Relaxed structures from a DFT study of B on Ge's site at the perfect screw dislocation in Ge (Fd-3m)

They can include metastable forms and reference structures, such as a clean host or a free molecule. Learned potentials proposed many of the starting structures, and made any amorphous part.

The defect in the dipole's cell (BGe575, charge -1), relaxed in r2SCAN:
576
Lattice="21.2816 -19.7002 2.0054 20.7081 19.7002 -2.014 0 0 16.0607" pbc="T T T"
Ge 30.176 10.241 -1.009
Ge 27.84 9.473 -0.777
Ge 13.867 6.911 -0.66
Ge 13.869 9.371 -0.726
Ge 25.526 6.193 -0.563
Ge 16.184 10.225 -0.586
Ge 23.174 10.288 -0.566
Ge 16.175 12.69 -0.556
Ge 25.486 13.589 -0.606
Ge 18.553 6.145 -0.486
Ge 20.869 6.986 -0.477
Ge 20.855 9.447 -0.521
Ge 23.163 12.75 -0.513
Ge 18.495 13.516 -0.473
Ge 18.588 3.685 -0.34
Ge 18.466 15.975 -0.337
Ge 20.773 16.825 -0.313
Ge 20.691 19.281 -0.065
Ge 16.45 0.381 -0.031
Ge 40.775 0.403 -0.011
Ge 14.191 -0.475 0.05
Ge 5.832 0.47 0.087
Ge 30.089 0.54 0.265
Ge 25.757 -3.663 0.413
Ge 14.116 -2.94 0.374
Ge 5.713 2.92 0.374
Ge 36.065 3.613 0.384
Ge 33.75 2.745 0.494
Ge 28.076 -2.817 0.56
Ge 8.046 3.671 0.629
Ge 11.827 -6.3 0.745
Ge 11.837 -3.88 0.667
Ge 8.046 6.152 0.732
Ge 30.464 -6.965 0.872
Ge 31.362 6.936 0.853
Ge 31.364 9.405 0.939
Ge 10.36 9.425 1.011
Ge 9.474 -6.996 1.082
Ge 10.36 6.956 1.091
Ge 32.775 -6.151 1.226
Ge 29.003 6.267 1.208
Ge 12.696 10.203 1.236
Ge 32.771 -3.669 1.322
Ge 28.999 3.847 1.28
Ge 26.679 10.286 1.283
Ge 26.674 12.755 1.346
Ge 7.061 -2.778 1.44
Ge 12.754 2.8 1.405
Ge 15.051 6.112 1.398
Ge 17.355 9.419 1.443
Ge 24.35 9.471 1.422
Ge 15.008 13.497 1.45
Ge 22.044 6.169 1.538
Ge 17.369 6.955 1.493
Ge 24.36 7.011 1.456
Ge 19.676 10.251 1.485
Ge 19.661 12.71 1.531
Ge 21.977 13.55 1.519
Ge 4.745 -3.642 1.564
Ge 35.105 -2.924 1.589
Ge 26.717 2.919 1.585
Ge 15.073 3.649 1.551
Ge 10.753 -0.569 1.675
Ge 19.763 2.859 1.703
Ge 22.07 3.708 1.678
Ge 21.94 16.009 1.665
Ge 34.982 -0.477 1.86
Ge 26.643 0.456 1.916
Ge 17.546 -0.454 2.037
Ge 24.384 -0.397 1.997
Ge 2.272 0.437 1.984
Ge 12.971 0.37 1.965
Ge 19.848 0.404 1.984
Ge 37.298 0.374 1.986
Ge 6.968 -0.342 2.118
Ge 20.031 -16.842 2.269
Ge 22.338 -15.988 2.295
Ge 22.24 -3.698 2.305
Ge 17.597 -2.912 2.279
Ge 24.546 -2.844 2.35
Ge 37.249 2.823 2.346
Ge 22.317 -13.528 2.431
Ge 19.955 -7.003 2.439
Ge 22.27 -6.157 2.45
Ge 15.289 -3.759 2.383
Ge 4.54 3.739 2.387
Ge 17.652 -12.771 2.472
Ge 24.632 -12.686 2.509
Ge 17.646 -10.309 2.526
Ge 24.633 -10.225 2.544
Ge 19.964 -9.463 2.483
Ge 15.301 -6.218 2.521
Ge 15.333 -13.619 2.56
Ge 26.957 -6.92 2.622
Ge 10.625 -2.896 2.613
Ge 32.553 3.63 2.64
Ge 12.986 -9.51 2.729
Ge 26.95 -9.379 2.686
Ge 12.989 -7.057 2.738
Ge 29.315 -3.649 2.698
Ge 29.295 -6.123 2.816
Ge 9.2 3.007 2.763
Ge 32.546 6.097 2.795
Ge 30.111 0.588 2.918
Ge 9.099 0.596 3.048
Ge 30.181 10.25 3.008
Ge 33.978 -7.042 3.233
Ge 8.3 -6.136 3.161
Ge 30.203 2.997 3.206
Ge 11.549 6.118 3.171
Ge 8.315 -3.66 3.282
Ge 11.552 3.645 3.315
Ge 27.851 7.012 3.281
Ge 13.863 9.405 3.298
Ge 27.847 9.473 3.269
Ge 31.626 -2.884 3.364
Ge 13.873 6.938 3.363
Ge 16.185 10.232 3.439
Ge 23.172 10.278 3.446
Ge 25.482 13.576 3.394
Ge 18.546 6.136 3.524
Ge 25.527 6.199 3.461
Ge 20.864 6.979 3.533
Ge 20.853 9.439 3.489
Ge 16.17 12.696 3.479
Ge 23.162 12.739 3.497
Ge 18.49 13.525 3.549
Ge 36.272 -3.745 3.598
Ge 3.537 -2.837 3.633
Ge 16.265 2.819 3.618
Ge 25.548 3.741 3.589
Ge 38.582 -2.907 3.698
Ge 23.242 2.894 3.708
Ge 18.578 3.674 3.669
Ge 18.458 15.984 3.692
Ge 20.765 16.83 3.712
Ge 38.522 -0.45 3.943
Ge 27.982 -0.34 3.867
Ge 3.362 -0.392 3.985
Ge 21.011 -0.42 4.024
Ge 16.314 0.372 3.99
Ge 23.296 0.439 3.994
Ge 33.971 0.364 4.028
Ge 40.824 0.402 3.993
Ge 20.671 19.283 4
Ge 13.993 -0.491 4.099
Ge 5.626 0.456 4.068
Ge 23.516 -16.809 4.274
Ge 18.855 -16.03 4.314
Ge 18.767 -3.732 4.304
Ge 21.074 -2.876 4.281
Ge 31.752 -0.563 4.317
Ge 21.146 -12.722 4.45
Ge 18.791 -6.191 4.44
Ge 25.748 -3.639 4.425
Ge 14.114 -2.941 4.387
Ge 5.71 2.921 4.391
Ge 36.066 3.639 4.424
Ge 18.83 -13.57 4.458
Ge 25.806 -13.503 4.52
Ge 21.14 -10.261 4.493
Ge 23.459 -9.417 4.536
Ge 16.476 -7.033 4.517
Ge 23.455 -6.954 4.484
Ge 28.064 -2.775 4.546
Ge 14.166 -12.796 4.618
Ge 16.479 -9.493 4.55
Ge 25.775 -6.107 4.582
Ge 11.781 -3.694 4.642
Ge 33.747 2.795 4.559
Ge 28.127 -12.686 4.695
Ge 14.164 -10.34 4.689
Ge 28.129 -10.228 4.71
Ge 11.783 -6.175 4.745
Ge 7.99 3.859 4.685
Ge 8.001 6.28 4.764
Ge 30.467 -6.981 4.895
Ge 31.362 6.943 4.876
Ge 30.458 -9.442 4.966
Ge 10.365 9.434 5.029
Ge 31.358 9.409 4.957
Ge 9.469 -6.98 5.105
Ge 10.355 6.972 5.1
Ge 32.822 -6.289 5.231
Ge 29.046 6.144 5.239
Ge 32.83 -3.869 5.312
Ge 29.052 3.664 5.343
Ge 12.694 10.218 5.282
Ge 26.662 10.311 5.297
Ge 7.073 -2.821 5.42
Ge 15.05 6.094 5.411
Ge 24.345 9.471 5.439
Ge 26.658 12.767 5.365
Ge 12.764 2.76 5.452
Ge 17.37 6.941 5.508
Ge 24.352 7.01 5.474
Ge 17.361 9.405 5.456
Ge 19.681 10.246 5.498
Ge 19.669 12.708 5.542
Ge 15.005 13.521 5.489
Ge 21.987 13.552 5.531
Ge 4.752 -3.663 5.563
Ge 35.108 -2.929 5.616
Ge 26.717 2.921 5.604
Ge 15.081 3.625 5.57
Ge 22.036 6.173 5.552
Ge 9.068 0.549 5.689
Ge 19.757 2.861 5.714
Ge 22.064 3.714 5.69
Ge 21.955 16.013 5.676
Ge 26.846 0.473 5.899
Ge 17.542 -0.456 6.004
Ge 35.167 -0.471 5.979
Ge 6.852 -0.391 5.979
Ge 24.525 -0.387 6.008
Ge 19.827 0.405 5.975
Ge 37.43 0.372 6.019
Ge 12.855 0.324 6.128
Ge 2.271 0.435 6.062
Ge 20.039 -16.844 6.282
Ge 22.347 -15.995 6.306
Ge 22.253 -3.686 6.326
Ge 17.59 -2.911 6.285
Ge 22.325 -13.535 6.445
Ge 15.285 -3.762 6.402
Ge 24.566 -2.834 6.379
Ge 37.271 2.818 6.362
Ge 4.537 3.74 6.4
Ge 17.657 -12.758 6.492
Ge 24.64 -12.691 6.525
Ge 17.651 -10.298 6.544
Ge 19.969 -9.454 6.502
Ge 19.962 -6.994 6.459
Ge 15.302 -6.221 6.529
Ge 22.279 -6.147 6.468
Ge 15.339 -13.6 6.591
Ge 24.633 -10.232 6.559
Ge 26.953 -6.947 6.63
Ge 9.201 2.873 6.63
Ge 12.98 -9.503 6.716
Ge 26.959 -9.414 6.694
Ge 12.98 -7.042 6.703
Ge 29.276 -3.655 6.684
Ge 32.516 3.629 6.696
Ge 29.276 -6.126 6.825
Ge 10.627 -3.025 6.776
Ge 32.527 6.101 6.823
Ge 31.737 -0.608 6.967
Ge 30.179 10.236 7.029
Ge 10.724 -0.615 7.061
Ge 8.282 -6.138 7.187
Ge 31.627 -3.019 7.239
Ge 11.529 6.111 7.178
Ge 27.841 7.025 7.248
Ge 33.977 -7.025 7.303
Ge 8.277 -3.665 7.33
Ge 11.512 3.636 7.298
Ge 13.871 9.366 7.307
Ge 27.84 9.476 7.254
Ge 30.206 2.871 7.374
Ge 13.867 6.907 7.371
Ge 16.188 10.213 7.447
Ge 25.487 13.588 7.423
Ge 18.554 6.142 7.543
Ge 25.527 6.193 7.47
Ge 20.857 9.445 7.508
Ge 23.176 10.287 7.463
Ge 16.183 12.675 7.483
Ge 23.165 12.749 7.516
Ge 36.252 -3.711 7.649
Ge 3.562 -2.841 7.638
Ge 16.283 2.827 7.645
Ge 25.543 3.735 7.611
Ge 20.87 6.985 7.553
Ge 18.498 13.515 7.56
Ge 38.569 -2.9 7.73
Ge 23.234 2.893 7.716
Ge 18.589 3.684 7.689
Ge 18.468 15.974 7.701
Ge 20.776 16.824 7.72
Ge 38.483 -0.451 8.038
Ge 3.514 -0.392 8.007
Ge 20.995 -0.419 8.016
Ge 27.868 -0.379 8.038
Ge 33.853 0.294 7.986
Ge 16.45 0.38 7.999
Ge 23.301 0.437 7.966
Ge 40.778 0.403 8.049
Ge 20.71 19.28 7.977
Ge 14.191 -0.476 8.08
Ge 5.834 0.47 8.115
Ge 23.511 -16.806 8.302
Ge 18.867 -16.024 8.327
Ge 18.76 -3.725 8.316
Ge 21.067 -2.874 8.293
Ge 30.086 0.552 8.336
Ge 25.762 -3.657 8.446
Ge 14.116 -2.941 8.404
Ge 5.713 2.92 8.403
Ge 36.07 3.613 8.434
Ge 18.839 -13.566 8.471
Ge 25.809 -13.501 8.545
Ge 21.152 -12.721 8.461
Ge 21.145 -10.262 8.507
Ge 16.467 -7.033 8.534
Ge 23.456 -6.957 8.501
Ge 18.783 -6.186 8.455
Ge 33.753 2.748 8.546
Ge 14.151 -12.783 8.641
Ge 16.474 -9.493 8.568
Ge 23.462 -9.417 8.55
Ge 25.777 -6.119 8.596
Ge 28.082 -2.807 8.597
Ge 14.147 -10.314 8.704
Ge 11.837 -3.88 8.698
Ge 8.046 3.671 8.659
Ge 28.122 -12.662 8.762
Ge 28.128 -10.207 8.756
Ge 11.828 -6.301 8.776
Ge 8.046 6.151 8.762
Ge 30.467 -6.961 8.904
Ge 31.365 6.938 8.918
Ge 30.463 -9.43 8.983
Ge 10.361 9.424 9.041
Ge 31.366 9.407 8.985
Ge 9.475 -7 9.115
Ge 10.36 6.956 9.121
Ge 29.001 6.274 9.243
Ge 32.783 -6.159 9.259
Ge 28.995 3.857 9.32
Ge 12.697 10.199 9.267
Ge 26.679 10.286 9.315
Ge 32.788 -3.682 9.37
Ge 12.754 2.799 9.435
Ge 15.051 6.11 9.429
Ge 26.674 12.755 9.377
Ge 7.063 -2.779 9.469
Ge 17.371 6.948 9.524
Ge 24.36 7.012 9.487
Ge 17.36 9.409 9.473
Ge 24.35 9.472 9.453
Ge 19.678 10.248 9.515
Ge 15.012 13.495 9.476
Ge 21.98 13.548 9.55
Ge 4.747 -3.643 9.593
Ge 26.718 2.92 9.622
Ge 15.072 3.648 9.581
Ge 22.043 6.169 9.568
Ge 19.665 12.707 9.561
Ge 35.084 -2.835 9.67
Ge 10.754 -0.57 9.704
Ge 19.763 2.86 9.734
Ge 22.07 3.709 9.709
Ge 21.945 16.006 9.695
Ge 24.405 -0.392 10.038
Ge 2.285 0.439 10.018
Ge 12.971 0.37 9.994
Ge 19.847 0.405 10.015
Ge 26.671 0.458 9.967
Ge 17.545 -0.453 10.068
Ge 6.971 -0.343 10.146
Ge 37.225 0.364 10.055
Ge 34.839 -0.383 10.203
Ge 20.036 -16.84 10.304
Ge 22.342 -15.985 10.326
Ge 22.243 -3.695 10.337
Ge 17.597 -2.911 10.31
Ge 15.289 -3.758 10.414
Ge 24.551 -2.841 10.384
Ge 37.261 2.812 10.389
Ge 4.542 3.741 10.417
Ge 22.32 -13.525 10.463
Ge 17.655 -12.77 10.505
Ge 24.635 -12.682 10.541
Ge 19.965 -9.462 10.514
Ge 19.957 -7.001 10.47
Ge 22.272 -6.154 10.481
Ge 15.337 -13.618 10.595
Ge 17.648 -10.308 10.557
Ge 24.638 -10.219 10.575
Ge 15.301 -6.217 10.554
Ge 10.625 -2.896 10.644
Ge 26.956 -9.369 10.716
Ge 26.969 -6.906 10.652
Ge 29.348 -3.614 10.735
Ge 32.578 3.581 10.707
Ge 12.987 -9.506 10.765
Ge 12.989 -7.054 10.771
Ge 29.31 -6.097 10.847
Ge 9.2 3.007 10.793
Ge 32.562 6.061 10.845
Ge 30.189 0.585 10.975
Ge 30.179 10.254 11.046
Ge 9.101 0.596 11.077
Ge 8.3 -6.136 11.193
Ge 30.207 2.999 11.235
Ge 11.549 6.117 11.201
Ge 33.982 -7.048 11.266
Ge 8.315 -3.66 11.313
Ge 11.552 3.645 11.345
Ge 27.848 7.014 11.316
Ge 13.863 9.404 11.329
Ge 27.846 9.475 11.302
Ge 31.668 -2.815 11.384
Ge 13.873 6.938 11.395
Ge 25.483 13.576 11.426
Ge 25.525 6.2 11.492
Ge 20.853 9.438 11.52
Ge 16.188 10.224 11.465
Ge 23.172 10.278 11.477
Ge 16.175 12.685 11.498
Ge 23.163 12.739 11.528
Ge 36.268 -3.748 11.624
Ge 16.265 2.82 11.649
Ge 25.546 3.742 11.622
Ge 18.546 6.135 11.556
Ge 20.864 6.979 11.564
Ge 18.492 13.523 11.576
Ge 38.577 -2.902 11.728
Ge 3.541 -2.838 11.663
Ge 23.241 2.894 11.74
Ge 18.577 3.674 11.701
Ge 18.462 15.983 11.713
Ge 20.769 16.829 11.739
Ge 28.038 -0.339 11.913
Ge 3.373 -0.393 12.016
Ge 38.524 -0.442 11.97
Ge 16.312 0.372 12.02
Ge 23.296 0.44 12.025
Ge 40.828 0.401 12.02
Ge 20.685 19.283 12.019
Ge 13.992 -0.491 12.13
Ge 21.011 -0.42 12.055
B 33.953 0.347 12.09
Ge 5.633 0.457 12.098
Ge 23.519 -16.807 12.306
Ge 18.859 -16.031 12.344
Ge 18.767 -3.733 12.335
Ge 21.073 -2.876 12.311
Ge 32.016 -0.454 12.27
Ge 14.113 -2.94 12.418
Ge 5.711 2.922 12.421
Ge 36.025 3.581 12.441
Ge 18.83 -13.573 12.491
Ge 21.146 -12.722 12.481
Ge 21.141 -10.261 12.524
Ge 16.476 -7.036 12.548
Ge 23.458 -6.953 12.514
Ge 18.79 -6.192 12.471
Ge 25.756 -3.637 12.456
Ge 33.787 2.484 12.497
Ge 25.807 -13.502 12.55
Ge 16.478 -9.496 12.582
Ge 23.461 -9.415 12.567
Ge 25.778 -6.104 12.613
Ge 28.075 -2.775 12.582
Ge 14.167 -12.8 12.652
Ge 28.128 -12.684 12.725
Ge 14.165 -10.344 12.722
Ge 28.131 -10.225 12.739
Ge 11.78 -3.692 12.674
Ge 7.991 3.86 12.715
Ge 11.782 -6.173 12.778
Ge 8.001 6.282 12.793
Ge 30.47 -6.976 12.922
Ge 31.366 6.932 12.907
Ge 30.459 -9.439 12.995
Ge 31.36 9.401 12.987
Ge 9.468 -6.977 13.139
Ge 10.356 6.973 13.129
Ge 10.365 9.436 13.056
Ge 32.819 -6.279 13.253
Ge 32.837 -3.858 13.32
Ge 29.047 6.14 13.268
Ge 12.692 10.224 13.311
Ge 26.66 10.312 13.329
Ge 29.055 3.661 13.373
Ge 15.05 6.095 13.442
Ge 26.657 12.768 13.397
Ge 7.073 -2.819 13.451
Ge 12.764 2.761 13.483
Ge 17.369 6.943 13.54
Ge 24.35 7.012 13.504
Ge 17.36 9.406 13.487
Ge 24.344 9.472 13.47
Ge 19.68 10.247 13.529
Ge 15.003 13.52 13.491
Ge 4.753 -3.663 13.595
Ge 35.095 -2.874 13.606
Ge 26.719 2.919 13.634
Ge 15.081 3.626 13.601
Ge 22.034 6.174 13.583
Ge 19.669 12.708 13.571
Ge 21.987 13.552 13.561
Ge 35.057 -0.375 13.731
Ge 9.07 0.55 13.72
Ge 19.755 2.862 13.745
Ge 22.062 3.715 13.72
Ge 21.955 16.013 13.705
Ge 26.855 0.47 13.924
Ge 17.539 -0.456 14.033
Ge 6.854 -0.39 14.011
Ge 24.529 -0.388 14.034
Ge 19.822 0.405 14.002
Ge 37.363 0.367 14.006
Ge 2.28 0.436 14.088
Ge 12.855 0.325 14.159
Ge 20.043 -16.844 14.311
Ge 22.349 -15.995 14.337
Ge 17.588 -2.912 14.315
Ge 15.284 -3.764 14.432
Ge 22.252 -3.69 14.354
Ge 24.565 -2.836 14.406
Ge 37.27 2.811 14.374
Ge 4.538 3.74 14.431
Ge 22.326 -13.535 14.475
Ge 17.637 -12.784 14.523
Ge 19.961 -9.464 14.532
Ge 19.958 -7.002 14.489
Ge 22.276 -6.152 14.498
Ge 15.316 -13.647 14.619
Ge 24.641 -12.691 14.555
Ge 17.642 -10.317 14.574
Ge 24.634 -10.231 14.589
Ge 15.301 -6.222 14.559
Ge 32.541 3.543 14.641
Ge 12.979 -9.505 14.747
Ge 26.96 -9.413 14.724
Ge 12.979 -7.044 14.734
Ge 26.956 -6.947 14.66
Ge 29.286 -3.654 14.713
Ge 9.201 2.875 14.661
Ge 10.627 -3.023 14.807
Ge 32.53 6.039 14.829
Ge 29.279 -6.125 14.854
Ge 31.75 -0.584 14.922
Ge 10.725 -0.613 15.093
Ge 8.279 -6.132 15.218
Ge 31.635 -2.992 15.24
Ge 11.529 6.113 15.208
Ge 33.971 -7.016 15.326
Ge 11.512 3.638 15.328
Ge 27.841 7.022 15.276
Ge 8.276 -3.661 15.362
Ge 30.222 2.865 15.396
Ge 36.257 -3.715 15.614
Ge 25.541 3.735 15.638
Ge 38.571 -2.903 15.748
Ge 3.562 -2.841 15.668
Ge 16.283 2.828 15.676
Ge 23.232 2.893 15.745
Ge 33.877 0.326 15.858
Ge 38.48 -0.451 16.006
Ge 3.513 -0.392 16.039
Ge 20.988 -0.421 16.041
Ge 23.292 0.435 15.986
Ge 27.864 -0.388 16.063
Ge 23.512 -16.806 16.332
Ge 18.758 -3.729 16.345
Ge 21.065 -2.876 16.321
Ge 18.863 -16.026 16.353
Ge 18.836 -13.57 16.5
Ge 21.149 -12.723 16.49
Ge 21.142 -10.265 16.536
Ge 23.453 -6.961 16.53
Ge 18.78 -6.19 16.484
Ge 25.809 -13.501 16.575
Ge 16.468 -9.501 16.596
Ge 23.459 -9.421 16.58
Ge 16.465 -7.039 16.563
Ge 25.773 -6.125 16.625
Ge 14.14 -12.801 16.663
Ge 14.143 -10.328 16.731
Ge 28.122 -12.663 16.792
Ge 28.127 -10.209 16.786
Ge 30.463 -9.433 17.013
